Relaxed surfaces of Rh2As (Pnma)

Miller indices refer to the conventional cell with roughly a = 5.9 Å, b = 3.9 Å, c = 7.3 Å. A slab's termination, or an adsorbate's site, needn't be the most stable one. Unless it was free, the lattice is the bulk crystal's, which may come from another functional.

A (210) slab (20 As and 40 Rh atoms), relaxed in PBEsol:
60
Lattice="7.398 0 0 0 9.7705 0 0 0 24.6872" pbc="T T F"
As 0.905 0.083 7.161
As 2.794 4.968 7.161
Rh 2.313 2.465 7.457
Rh 1.386 7.35 7.457
Rh 0.461 4.567 7.618
Rh 3.237 9.452 7.618
Rh 6.934 1.995 7.819
Rh 4.163 6.881 7.819
As 4.569 1.679 8.083
As 6.528 6.564 8.083
Rh 4.948 4.152 8.175
Rh 6.149 9.037 8.175
As 0.825 3.178 9.512
As 2.874 8.063 9.512
Rh 1.361 0.627 9.562
Rh 2.338 5.512 9.562
Rh 3.158 2.837 9.968
Rh 0.541 7.722 9.968
Rh 4.272 0.309 10.101
Rh 6.825 5.195 10.101
Rh 6.067 2.508 10.461
As 4.508 4.856 10.508
Rh 5.03 7.393 10.461
As 6.589 9.742 10.508
As 2.866 1.446 11.87
Rh 1.314 3.873 11.902
As 0.833 6.331 11.87
Rh 2.385 8.758 11.902
Rh 0.515 1.174 12.219
Rh 3.184 6.059 12.219
Rh 4.214 3.461 12.468
Rh 6.883 8.347 12.468
Rh 5.013 0.762 12.785
As 6.565 3.19 12.818
Rh 6.084 5.648 12.785
As 4.532 8.075 12.818
Rh 2.368 2.128 14.226
As 2.89 4.664 14.18
Rh 1.331 7.013 14.226
As 0.809 9.549 14.18
Rh 0.573 4.326 14.586
Rh 3.126 9.211 14.586
Rh 6.857 1.798 14.719
Rh 4.24 6.684 14.719
Rh 5.06 4.008 15.126
Rh 6.037 8.894 15.126
As 4.524 1.457 15.175
As 6.573 6.343 15.175
Rh 1.249 0.483 16.512
Rh 2.45 5.368 16.512
As 0.87 2.957 16.604
As 2.829 7.842 16.604
Rh 3.235 2.64 16.868
Rh 0.464 7.525 16.868
Rh 4.16 0.069 17.069
Rh 6.936 4.954 17.069
Rh 6.012 2.17 17.23
Rh 5.085 7.055 17.23
As 4.604 4.552 17.526
As 6.493 9.438 17.526

A (100) slab (8 As and 16 Rh atoms), relaxed in PBEsol:
24
Lattice="3.9374 0 0 0 7.398 0 0 0 25.53" pbc="T T F"
Rh 0.984 5.126 7.488
As 2.953 6.42 7.858
Rh 0.984 0.378 8.335
As 0.984 2.804 8.271
Rh 2.953 4.082 9.046
Rh 2.953 1.435 9.917
Rh 0.984 5.788 10.183
Rh 0.984 3.122 10.758
As 0.984 0.649 11.086
As 2.953 4.516 11.409
Rh 2.953 6.832 11.967
Rh 2.953 2.354 12.591
Rh 0.984 5.044 12.939
Rh 0.984 0.566 13.563
As 0.984 2.882 14.121
As 2.953 6.749 14.444
Rh 2.953 4.276 14.772
Rh 2.953 1.61 15.347
Rh 0.984 5.963 15.613
Rh 0.984 3.316 16.484
Rh 2.953 7.02 17.195
As 2.953 4.594 17.259
As 0.984 0.978 17.672
Rh 2.953 2.272 18.042

A (101) slab (12 As and 24 Rh atoms), relaxed in PBEsol:
36
Lattice="3.9374 0 0 0 9.3903 0 0 0 26.9022" pbc="T T F"
As 0.984 7.328 7.279
Rh 2.953 9.344 7.639
As 0.984 1.372 7.782
Rh 2.953 2.754 7.86
Rh 0.984 4.94 7.927
Rh 2.953 6.779 8.628
As 2.953 4.516 9.447
Rh 0.984 8.614 9.416
Rh 0.984 2.894 9.784
Rh 2.953 1.005 10.206
Rh 0.984 5.851 10.546
As 2.953 7.972 10.705
As 0.984 1.48 11.707
Rh 2.953 3.591 11.745
Rh 0.984 8.475 12.282
Rh 2.953 6.398 12.467
As 0.984 4.847 12.731
Rh 2.953 0.863 13.108
Rh 0.984 2.699 13.795
As 2.953 8.105 14.172
Rh 0.984 6.554 14.436
Rh 2.953 4.478 14.62
As 2.953 2.082 15.195
Rh 0.984 9.361 15.158
As 0.984 4.98 16.198
Rh 2.953 7.102 16.357
Rh 0.984 2.557 16.696
Rh 2.953 0.668 17.119
Rh 2.953 4.339 17.486
As 0.984 8.436 17.455
Rh 0.984 6.173 18.274
Rh 0.984 0.808 19.042
Rh 2.953 8.012 18.975
As 2.953 2.19 19.12
Rh 0.984 3.608 19.263
As 2.953 5.625 19.623

A (001) slab (8 As and 16 Rh atoms), relaxed in PBEsol:
24
Lattice="3.9374 0 0 0 5.7834 0 0 0 28.0692" pbc="T T F"
Rh 2.953 5.716 7.396
As 0.984 1.371 7.592
Rh 0.984 3.734 8.039
Rh 2.953 2.04 9.041
As 2.953 4.391 9.324
Rh 0.984 0.204 9.79
Rh 0.984 3.053 10.877
As 2.953 1.52 11.354
Rh 2.953 4.915 11.654
Rh 0.984 0.839 12.714
As 0.984 4.231 13.018
Rh 2.953 2.686 13.518
Rh 2.953 5.577 14.551
As 0.984 1.339 15.051
Rh 0.984 3.731 15.356
Rh 2.953 2.023 16.415
As 2.953 4.411 16.715
Rh 0.984 0.161 17.192
Rh 0.984 3.095 18.279
As 2.953 1.499 18.745
Rh 2.953 4.932 19.028
Rh 0.984 0.843 20.03
As 0.984 4.263 20.477
Rh 2.953 2.824 20.673

A (112) slab (20 As and 40 Rh atoms), relaxed in PBEsol:
60
Lattice="6.9965 0 0 -2.5648 9.8541 0 0 0 25.5229" pbc="T T F"
As 4.934 2.634 7.346
As -2.145 9.826 7.282
Rh -0.458 4.452 7.365
Rh 2.7 1.758 7.741
Rh 1.637 6.449 7.822
Rh 4.173 7.572 7.818
Rh -0.086 8.787 7.988
Rh 4.999 0.033 8.151
As 1.648 3.933 8.265
Rh 3.938 4.679 8.35
Rh 0.03 1.988 8.5
As -0.811 6.49 8.453
As 2.54 7.767 9.563
As 2.798 0.468 9.768
Rh 4.558 2.317 9.768
Rh -2.164 9.468 9.915
Rh -0.572 4.386 10.128
Rh 2.022 5.362 10.25
Rh 4.558 6.629 10.377
Rh 0.211 7.555 10.497
Rh 1.86 2.553 10.64
As 6.522 1.652 10.921
As 4.023 4.273 11.011
Rh 2.216 9.668 10.975
Rh 2.22 0.163 12.127
As 0.36 5.586 12.058
As -2.004 8.167 12.167
Rh 2.616 7.307 12.411
Rh 4.212 2.246 12.615
Rh -0.136 3.238 12.667
Rh 2.352 4.466 12.856
Rh 5 5.458 12.908
Rh 6.597 0.397 13.112
Rh -0.004 7.541 13.396
As 1.655 9.392 13.356
As 1.856 2.118 13.465
As 5.189 3.431 14.512
Rh 4.432 7.891 14.548
As 2.691 6.052 14.602
Rh 0.356 5.151 14.883
Rh 2.005 0.149 15.026
Rh 4.654 1.075 15.146
Rh 0.194 2.342 15.273
Rh 2.788 3.318 15.395
Rh 1.815 8.09 15.608
Rh 4.655 5.387 15.754
As -0.583 7.236 15.754
As 4.108 9.791 15.96
Rh 2.186 5.716 17.023
As 3.027 1.214 17.07
Rh 5.274 3.025 17.172
As 0.568 3.771 17.257
Rh 4.214 7.671 17.372
Rh -0.263 8.771 17.535
Rh 5.04 0.132 17.705
Rh 0.578 1.255 17.701
Rh -0.484 5.946 17.782
Rh 2.674 3.252 18.158
As 4.279 5.07 18.177
As 1.796 7.732 18.241
